Relaxed structures: amorphous Ge41As13Te25S21

A learned potential made each cell by melting and quenching, and DFT then relaxed it at 0 K.

A cell of the glass, with its volume free (As12Ge39S20Te24), relaxed in r2SCAN+rVV10:
95
Lattice="13.6675 0 0 0 13.6675 0 0 0 13.6675" pbc="T T T"
S 13.264 5.686 0.175
S 10.175 8.525 0.15
Te 3.32 11.846 0.181
As 4.027 9.273 0.375
Ge 12.319 13.587 0.463
Te 11.399 2.448 0.589
Ge 6.477 4.141 0.599
Ge 9.756 6.303 0.719
Ge 9.785 12.277 0.826
As 4.117 3.366 0.932
Te 7.02 6.642 1.033
As 3.32 5.686 1.207
Te 7.281 10.491 1.212
Ge 8.036 1.063 1.646
Te 5.604 0.322 1.944
S 8.104 3.288 1.911
Ge 0.962 5.519 1.91
S 0.701 11.199 2.526
Ge 13.549 13.303 2.653
Te 2.143 1.071 2.814
S 9.551 13.626 2.823
Ge 10.68 5.243 2.871
Te 3.859 9.244 3.077
Te 0.037 3.35 3.167
As 0.737 7.574 3.179
Te 11.059 9.579 3.311
Ge 2.8 11.858 3.278
Ge 4.194 6.234 3.667
Ge 12.073 7.132 3.789
Ge 6.548 9.471 3.939
Te 4.819 3.611 4.273
Te 8.537 6.106 4.266
As 12.352 13.457 4.835
Te 6.045 11.962 4.876
As 1.982 6.447 4.968
Ge 12.303 10.984 5.121
Ge 2.689 2.143 5.336
Ge 9.145 9.315 5.636
Te 10.89 3.149 5.749
Ge 1.175 4.24 5.739
Ge 2.077 11.677 5.692
S 0.52 9.979 5.843
Te 5.658 7.733 6.112
As 12.085 6.92 6.258
Te 0.685 0.141 6.484
As 7.785 0.659 6.469
As 9.637 6.97 6.494
Ge 5.608 4.607 6.729
S 3.91 0.918 6.841
S 10.819 10.595 6.858
As 12.633 4.58 7.036
Ge 3.13 7.709 7.109
Ge 5.828 2.114 7.242
Ge 5.884 11.469 7.406
Ge 9.629 1.81 7.683
S 11.267 0.277 7.858
Te 3.063 4.881 7.873
Te 3.317 10.934 7.862
Ge 12.545 9.191 8.085
Te 7.314 9.359 8.155
As 7.375 13.12 8.607
Te 8.348 5.029 8.956
S 13.178 11.44 9.153
Ge 11.023 12.437 9.499
As 6.297 1.468 9.607
Ge 3.748 8.333 9.609
Ge 9.197 10.682 9.691
Ge 8.673 2.638 9.851
Te 10.51 8.357 9.876
Te 1.019 8.004 10.063
S 3.129 13.47 10.282
Ge 5.281 4.263 10.479
Ge 13.614 0.611 10.702
Te 13.078 3.445 10.705
S 4.458 10.107 10.946
Ge 0.502 10.428 10.988
S 11.272 0.099 11.332
Ge 2.747 11.527 11.325
Ge 8.11 6.048 11.542
Te 4.915 6.785 11.487
Ge 4.831 0.678 11.632
Ge 10.696 2.511 11.608
S 8.607 11.142 11.789
Te 3.371 3.015 12.028
S 7.055 3.794 12.095
Ge 12.006 8.193 12.238
S 10.152 5.312 12.37
Ge 2.269 6.456 12.534
S 12.631 10.46 12.559
Ge 8.023 9.055 12.657
S 0.598 0.227 12.921
S 8.543 0.316 13.273
Ge 6.146 12.565 13.334
Ge 0.14 3.374 13.358
S 1.961 8.581 13.474

A cell of the glass, with its volume free (As14Ge41S21Te25), relaxed in r2SCAN+rVV10:
101
Lattice="14.0399 0 0 0 14.0399 0 0 0 14.0399" pbc="T T T"
As 0.712 1.936 0.226
As 7.713 6.089 0.937
Te 9.93 2.486 1.099
Te 3.479 7.642 1.201
Ge 5.296 5.724 1.359
Ge 0.911 6.152 1.45
Ge 1.741 0.069 1.51
Te 2.233 3.663 1.571
S 11.601 6.298 1.559
Te 6.77 9.839 1.815
Te 13.914 9.208 1.859
Ge 10.166 8.011 2.018
S 13.921 13.054 2.277
Ge 8.27 4.122 2.365
S 10.084 12.383 2.444
Te 6.782 13.941 2.592
Ge 9.296 0.476 2.731
S 3.097 11.163 2.76
Ge 7.871 7.632 3.01
As 6.222 2.99 3.25
Ge 0.875 11.254 3.191
Te 13.35 2.635 3.322
As 3.015 0.922 3.589
Ge 7.899 11.657 3.64
Te 4.764 5.109 3.827
Te 11.652 9.227 3.889
Te 0.648 5.685 4.178
Te 9.806 5.064 4.409
Ge 11.459 12.034 4.398
Ge 3.227 12.651 4.471
Ge 11.206 2.78 4.779
S 9.943 0.947 4.888
Ge 1.02 1.43 5.046
S 5.208 8.437 5.037
Te 1.447 8.091 5.316
As 6.836 2.316 5.544
As 1.289 11.644 5.628
Te 5.512 12.401 5.745
Ge 9.253 9.625 5.839
S 9.765 11.912 6.045
As 13.906 13.555 6.061
Ge 8.206 4.188 6.409
As 4.771 3.069 6.586
Ge 3.857 7.351 6.595
Ge 5.422 9.949 6.636
As 11.778 7.215 6.847
S 11.895 3.057 6.885
Te 1.389 3.095 7.102
S 7.157 5.996 7.166
As 12.511 10.739 7.359
Ge 0.025 7.774 7.523
S 7.445 9.628 7.625
Ge 5.116 5.225 7.878
As 10.729 9.155 7.881
Ge 10.122 3.921 8.012
S 3.94 9.158 8.087
Ge 4.936 1.063 8.225
Ge 8.047 11.816 8.376
S 7.314 1.114 8.543
Ge 0.423 13.721 8.48
S 0.149 9.738 8.554
S 10.936 13.933 8.554
Ge 11.145 5.954 8.859
Te 1.188 6.136 9.168
Ge 12.462 12.412 9.192
As 0.367 2.02 9.256
S 2.284 12.94 9.539
Ge 11.828 1.603 9.703
S 10.016 2.891 10.011
Te 5.751 12.051 10.005
S 4.36 2.414 10.083
Te 9.096 6.905 10.19
Te 9.73 10.895 10.422
Ge 7.227 0.157 10.541
Ge 12.998 5.977 10.54
Ge 5.663 5.148 10.55
S 12.618 7.99 11.449
Te 2.344 9.48 11.483
Te 6.107 7.671 11.636
Ge 13.331 12.703 11.555
Ge 9.255 13.154 11.592
Ge 5.732 1.7 11.706
Ge 1.67 13.5 11.679
Te 3.134 5.115 11.777
Te 11.555 0.547 12.232
As 2.149 1.849 12.23
Ge 10.64 7.281 12.298
Ge 5.274 10.591 12.281
Te 7.099 3.773 12.544
Te 13.063 4.276 12.489
Ge 3.719 7.563 12.578
S 13.186 11.091 13.064
Ge 7.764 10.546 13.375
As 4.214 1.484 13.606
S 8.433 12.774 13.63
Ge 10.743 5.18 13.708
Ge 1.21 10.354 13.741
Ge 4.512 3.938 13.811
Te 10.235 9.458 13.785
Ge 2.548 12.437 13.824
S 4.758 12.361 13.761

A cell of the glass, with its volume free (As12Ge41S21Te25), relaxed in r2SCAN+rVV10:
99
Lattice="14.1099 0 0 0 14.1099 0 0 0 14.1099" pbc="T T T"
S 8.523 3.111 0.196
As 5.28 0.45 0.325
As 2.855 3.925 0.435
Ge 8.289 8.408 0.48
Ge 0.323 3.509 0.555
Ge 10.814 2.655 0.687
Ge 3.142 1.576 1.034
Te 11.976 5.408 1.059
Ge 10.794 7.753 1.149
Te 1.235 10.984 1.106
Ge 12.832 10.426 1.247
As 4.443 12.377 1.23
Ge 11.499 12.529 1.537
S 6.449 11.288 1.607
Ge 7.966 13.085 1.657
Te 5.44 6.492 1.816
Ge 0.835 13.439 1.888
Ge 3.366 5.105 2.514
As 6.317 0.687 2.613
Ge 7.651 3.443 2.759
S 9.599 2.036 2.941
S 9.71 12.275 2.894
S 12.939 13.637 2.888
S 8.951 5.634 3.12
Te 13.936 2.914 3.211
Te 1.583 6.886 3.174
Te 12.191 8.832 3.174
As 2.441 0.698 3.268
As 4.474 13.314 3.53
Te 8.229 9.107 3.639
Te 4.267 3.336 4.244
Ge 5.903 7.607 4.178
Ge 6.31 11.1 4.15
S 4.652 9.521 4.331
Ge 0.089 5.205 4.429
Ge 10.299 3.67 4.467
Ge 7.682 5.922 4.982
Te 11.912 6.072 5.518
Te 7.777 3.413 5.713
Te 12.087 1.686 5.863
Ge 8.96 9.355 6.169
As 11.247 10.294 6.209
Te 4.089 6.877 6.342
S 6.272 13.835 6.32
S 3.064 0.992 6.582
Ge 3.558 4.275 6.594
As 1.117 4.671 6.605
As 9.997 13.123 6.81
Te 0.732 8.792 6.916
Te 8.811 6.934 7.141
Ge 12.359 8.225 7.06
S 0.274 12.967 7.105
S 7.32 10.433 7.306
Ge 13.843 2.798 7.418
Ge 7.732 12.669 7.566
Ge 1.189 0.81 7.826
Ge 4.681 0.049 7.926
Te 3.632 11.674 8.098
Ge 10.683 1.099 8.165
Ge 1.509 6.621 8.259
As 10.801 11.395 8.38
Ge 5.595 7.642 8.51
As 10.576 3.761 8.742
Ge 12.928 12.557 8.772
Ge 4.42 3.54 8.947
S 7.271 2.308 8.963
As 12.872 3.511 9.543
S 5.868 5.444 9.494
Ge 13.515 5.909 9.512
Te 11.558 7.662 9.506
S 12.289 0.394 9.648
Ge 8.874 1.036 9.911
S 1.93 0.692 9.955
Ge 5.464 1.333 10.044
Te 3.275 8.556 10.003
Ge 2.238 12.587 10.159
Te 7.336 12.92 10.17
S 2.867 4.258 10.522
Ge 4.941 10.833 10.508
Te 0.052 11.37 10.722
Ge 9.699 3.17 10.957
Ge 7.06 9.187 11.297
Ge 4.637 5.289 11.444
S 14.075 5.732 11.752
S 3.626 12.219 11.847
Ge 0.612 8 12.041
S 11.488 3.25 12.33
Te 8.672 6.866 12.314
Ge 3.865 7.491 12.332
Ge 8.033 4.289 12.448
Ge 11.727 5.636 12.462
S 5.836 3.768 12.595
Te 8.942 10.49 12.802
Te 12.319 8.954 13.244
Ge 8.352 13.223 13.274
Te 5.38 9.242 13.396
Te 10.951 13.839 13.465
S 2.139 7.331 13.71
Te 0.949 0.843 13.776

A cell of the glass, with its volume free (As14Ge41S21Te25), relaxed in r2SCAN+rVV10:
101
Lattice="14.1633 0 0 0 14.1633 0 0 0 14.1633" pbc="T T T"
Ge 0.289 9.4 0.375
Te 11.422 12.127 0.379
S 0.88 5.393 0.577
Ge 1.998 11.08 0.881
Te 7.376 12.082 0.854
As 11.375 7.756 1.258
S 9.192 1.378 1.441
Ge 1.344 7.42 1.399
As 3.814 7.712 1.384
As 4.192 10.179 1.517
S 4.265 0.144 1.754
Ge 13.489 4.426 1.916
Ge 9.57 11.096 1.901
As 12.8 9.628 2.179
S 7.53 7.695 2.276
S 1.183 12.552 2.363
Te 12.675 1.419 2.531
Ge 7.992 14.031 2.468
Ge 1.438 1.976 2.576
Ge 9.522 8.654 2.63
Te 5.623 3.528 2.871
As 12.481 6.436 3.023
Ge 5.885 0.977 3.123
Te 9.65 4.447 3.069
Ge 3.121 13.235 3.382
As 0.128 8.021 3.511
As 12.282 13.089 3.532
Te 4.094 6.767 3.775
Ge 4.135 11.001 3.833
Te 1.179 4.188 4.115
Te 9.69 12.675 4.128
Ge 6.686 6.817 4.233
S 2.006 0.738 4.533
Te 6.608 10.913 4.497
Ge 11.633 3.121 4.576
Ge 7.44 4.346 4.681
Ge 10.981 5.931 5.009
S 5.338 0.26 5.138
Te 10.113 8.519 5.149
Ge 3.902 2.05 5.483
Te 9.944 1.546 5.845
Te 2.921 9.978 5.843
As 13.359 13.37 5.785
Te 13.115 10.776 6.037
Ge 14.101 3.214 6.367
As 6.101 7.514 6.517
Ge 5.468 9.912 6.7
Te 13.329 5.694 7.102
Ge 11.471 14.077 7.231
S 3.686 4.985 7.274
Ge 8.395 7.456 7.469
Te 7.061 3.131 7.629
S 6.703 13.244 7.635
As 10.104 12.065 7.785
Ge 2.066 3.491 7.899
Te 3.299 1.06 8.089
As 12.206 10.79 8.514
Ge 5.942 0.943 8.612
S 11.48 8.591 8.558
S 8.126 9.45 8.601
Te 1.433 8.431 8.707
Ge 5.996 11.4 8.912
Ge 9.313 2.407 9.12
Ge 12.484 0.658 9.37
S 10.238 4.6 9.372
Ge 0.282 6.189 9.391
Ge 3.859 5.422 9.465
Te 0.354 13.176 9.53
S 3.863 12.195 9.575
Ge 8.265 5.94 9.734
S 5.227 7.197 9.726
Ge 9.789 9.002 9.997
As 1.69 4.345 10.213
Ge 9.718 12.533 10.161
Ge 13.537 2.738 10.348
S 5.129 3.605 10.401
Ge 6.828 0.748 10.934
S 11.014 0.006 11.005
Ge 1.967 9.103 11.132
S 7.682 12.798 11.1
Ge 11.741 4.261 11.164
S 9.111 7.367 11.345
Ge 7.045 4.431 11.377
Te 12.852 6.563 11.403
S 10.296 10.682 11.368
Ge 3.598 10.944 11.369
As 8.463 2.429 11.539
Ge 4.927 7.434 11.971
Te 13.803 9.918 12.063
Ge 3.709 2.866 12.176
Ge 13.948 12.919 12.168
S 2.669 7.342 12.345
Te 5.802 9.873 12.265
Te 0.021 1.801 12.764
Te 5.354 0.814 12.995
Te 2.452 12.7 12.996
As 6.05 5.657 13.372
Ge 9.671 0.011 13.724
Te 10.873 4.148 13.667
S 4.186 4.521 13.768
Ge 11.759 1.623 13.908

A cell of the glass, with its volume free (As12Ge41S21Te25), relaxed in r2SCAN+rVV10:
99
Lattice="13.9384 0 0 0 13.9384 0 0 0 13.9384" pbc="T T T"
Ge 1.333 3.201 0.183
Ge 8.643 3.591 0.211
S 5.412 2.82 0.305
Ge 4.225 10.217 0.264
Ge 11.078 3.762 0.676
Ge 13.209 7.706 0.737
Ge 2.649 12.215 0.927
S 8.941 0.216 1.027
Ge 7.861 9.592 0.952
S 3.821 0.214 1.226
As 10.18 10.457 1.229
Ge 5.14 6.251 1.465
S 11.919 1.906 1.642
Te 6.364 11.663 1.76
Ge 6.997 2.531 2.005
Te 11.031 5.859 2.194
S 1.454 2.611 2.36
Te 7.558 7.452 2.553
Ge 0.899 12.298 2.74
Te 3.618 8.233 2.831
Ge 10.045 0.283 3.003
S 0.691 6.159 2.985
Te 0.261 9.791 3.045
As 12.337 12.995 3.085
Ge 13.322 2.628 3.267
Te 5.999 4.573 3.51
Ge 12.912 5.078 3.899
S 8.974 12.493 4.18
Te 9.517 2.743 4.347
Ge 5.765 8.377 4.291
Ge 12.251 10.845 4.406
Ge 2.427 6.178 4.587
Te 10.418 8.954 4.559
As 1.484 13.688 4.748
Te 5.934 0.551 4.831
As 13.12 0.659 4.848
S 6.607 10.38 4.853
Ge 4.196 2.897 5.073
Te 1.26 3.477 5.719
As 9.116 5.282 5.811
Ge 11.616 5.7 6.009
S 1.377 7.823 5.995
As 3.304 10.686 6.04
As 9.897 13.31 6.045
Ge 8.256 1.246 6.122
S 5.488 7.107 6.059
Ge 8.273 9.374 6.105
S 12.989 11.105 6.492
Ge 1.179 11.962 6.515
Ge 4.615 12.809 6.52
Ge 7.592 7.053 7.172
Te 12.043 3.442 7.331
As 12.218 7.654 7.435
Te 4.979 3.765 7.532
S 3.341 0.3 7.736
Ge 2.523 4.501 7.701
Te 8.993 11.451 7.724
Ge 1.75 6.802 7.917
Ge 9.46 4.175 8.016
S 8.247 2.231 8.12
Ge 6.428 12.086 8.105
Ge 3.725 10.213 8.559
S 5.997 10.041 8.834
Te 13.105 0.286 8.919
Te 10.11 7.772 8.985
Ge 0.929 12.254 9.015
As 13.647 6.85 9.284
Ge 13.441 4.409 9.411
S 1.597 3.6 9.539
Te 3.574 7.753 9.484
S 6.38 13.659 9.678
Ge 4.091 13.554 9.786
Te 6.948 6.053 9.978
Te 13.085 10.469 10.101
Ge 11.191 12.562 10.249
Ge 9.53 5.385 10.269
Ge 2.796 11.551 10.575
As 12.269 3.013 11.072
As 0.027 1.286 11.154
Te 3.995 1.817 11.288
Ge 1.404 6.666 11.74
Te 8.428 2.334 11.823
S 8.221 12.091 12.162
Te 7.258 8.86 12.423
S 4.702 11.695 12.37
Te 11.922 13.662 12.597
Ge 6.201 1.366 12.748
S 13.108 6.191 12.703
As 6.655 6.331 12.762
Ge 13.389 10.922 12.806
S 1.464 13.11 13.1
Ge 13.029 3.998 13.166
Te 1.507 8.934 13.246
Te 11.225 9.128 13.161
Ge 6.397 12.809 13.287
Ge 2.587 1.088 13.479
Te 2.9 5.199 13.58
S 8.69 5.834 13.562
Ge 9.84 12.457 13.701

A cell of the glass, with its volume free (As14Ge41S21Te25), relaxed in r2SCAN+rVV10:
101
Lattice="14.1861 0 0 0 14.1861 0 0 0 14.1861" pbc="T T T"
S 6.085 9.586 0.025
Ge 12.166 1.84 0.069
As 5.919 5.322 0.312
As 13.859 0.041 0.426
Ge 8.486 2.056 0.448
S 11.429 12.19 0.396
Te 5.145 2.944 1.187
As 12.187 5.496 1.289
S 12.858 8.836 1.318
Te 1.237 1.87 1.544
Te 4.344 12.76 1.485
Te 2.727 8.922 1.593
As 11.601 3.207 1.995
Ge 9.805 13.587 2.405
S 8.169 1.236 2.539
Ge 6.796 6.072 2.516
As 7.682 8.367 2.586
Ge 0.31 9.487 2.734
S 8.51 11.807 2.817
Te 2.717 4.824 3.027
Te 9.096 4.974 3.023
S 14.054 11.634 2.988
Ge 4.098 10.67 3.099
Ge 2.548 14.154 3.173
Ge 13.561 2.571 3.381
Ge 2.734 7.279 3.776
S 13.032 0.444 3.994
Ge 5.946 9.251 4.045
S 4.093 1.286 4.21
Ge 9.38 2.49 4.253
Te 13.273 6.137 4.414
As 5.816 5.39 4.648
Ge 10.882 0.204 4.727
Ge 1.163 12.572 4.678
As 0.643 8.163 4.833
As 8.967 8.274 4.751
Ge 0.82 4.066 4.893
S 2.877 10.975 4.956
Ge 8.18 12.178 5.138
As 4.677 7.51 5.267
Ge 8.148 6.046 5.567
Te 10.905 11.733 5.555
Te 7.444 1.686 5.943
As 7.426 9.846 5.901
S 10.06 4.802 6.238
Ge 3.539 1.292 6.373
S 1.357 1.294 6.555
S 11.24 1.073 6.997
Ge 13.951 4.354 7.247
Te 14.14 12.155 7.198
S 1.587 5.93 7.299
Te 4.727 3.318 7.433
Te 4.197 13.235 7.596
Ge 9.123 1.504 7.945
Ge 11.559 12.943 7.901
Ge 9.261 4.092 8.21
Te 7.396 5.999 8.292
Te 11.22 8.306 8.368
Te 4.966 9.323 8.461
Ge 1.511 14.041 8.46
Ge 2.746 4.506 8.598
Ge 12.591 6.006 8.605
Ge 8.539 8.489 8.649
Te 8.255 12.013 8.729
Te 0.62 9.063 9.158
Te 0.729 3.229 9.586
S 6.598 1.243 9.874
Ge 8.746 0.108 10.137
Ge 4.395 0.26 10.058
Te 11.049 4.507 10.145
Ge 2.981 9.565 10.141
Ge 6.514 10.623 10.178
As 4.178 5.513 10.343
Ge 0.182 6.708 10.285
S 2.841 11.719 10.77
Te 12.814 14.095 10.937
Ge 14.132 11.399 11.106
Ge 10.799 7.105 11.297
Te 7.829 8.597 11.345
Ge 5.009 12.281 11.308
S 7.895 4.029 11.626
Ge 2.319 6.525 11.58
Ge 6.286 2.489 11.747
Te 11.618 10.091 11.672
Te 3.874 3.395 11.802
S 3.131 8.547 12.116
As 13.151 2.92 12.299
S 13.095 6.941 12.276
As 0.551 0.956 12.438
Ge 10.632 12.691 12.405
S 7.958 12.292 13.24
S 10.158 1.106 13.442
S 0.611 11.18 13.378
Ge 13.659 5.025 13.514
Ge 5.777 11.719 13.63
As 6.353 1.182 13.818
Ge 8.142 4.424 13.851
Ge 8.412 10.051 13.928
Te 1.97 5.592 14.008
Te 9.996 6.264 13.953
Ge 12.784 10.515 13.974
